Relaxed surfaces of CTi2TlO2 (P63/mmc)

Miller indices refer to the conventional cell with roughly a = 3.1 Å, c = 17.6 Å. A slab's termination, or an adsorbate's site, needn't be the most stable one. Unless it was free, the lattice is the bulk crystal's, which may come from another functional.

A (0001) slab (4 C, 8 O, 8 Ti and 4 Tl atoms), relaxed in r2SCAN with the first 14 atoms held:
24
Lattice="3.0404 0 0 0 5.2662 0 0 0 33.9114" pbc="T T F"
C 0 0 12.153
C 1.52 2.633 12.153
Ti 1.52 0.878 13.403
Ti 0 3.511 13.403
O 0 1.755 14.436
O 1.52 4.388 14.436
Tl 0 0 16.956
Tl 1.52 2.633 16.956
O 0 1.755 19.475
O 1.52 4.388 19.475
Ti 1.52 0.878 20.508
Ti 0 3.511 20.508
C 0 0 21.759
C 1.52 2.633 21.759
Tl 0 4.884 7.848
O 1.52 0.852 9.834
O 0 3.536 9.851
Ti 0 1.757 10.898
Ti 1.52 4.387 10.945
Ti 0 1.754 22.966
Ti 1.52 4.391 23.013
O 1.52 0.903 24.06
O 0 3.485 24.077
Tl 1.52 2.251 26.063

A (0001) slab (2 C, 4 O, 4 Ti and 2 Tl atoms), relaxed in r2SCAN with the first 5 atoms held:
12
Lattice="3.0404 0 0 -1.5202 2.6331 0 0 0 31.3921" pbc="T T F"
O 1.52 0.878 11.917
Tl 0 0 14.436
O 1.52 0.878 16.956
Ti 0 1.755 17.989
C 0 0 19.239
O 0 1.755 7.444
Ti 1.52 0.878 8.338
C 0 0 9.653
Ti 0 1.755 10.893
Ti 1.52 0.878 20.504
O 0 1.755 21.511
Tl 0 0 24.179
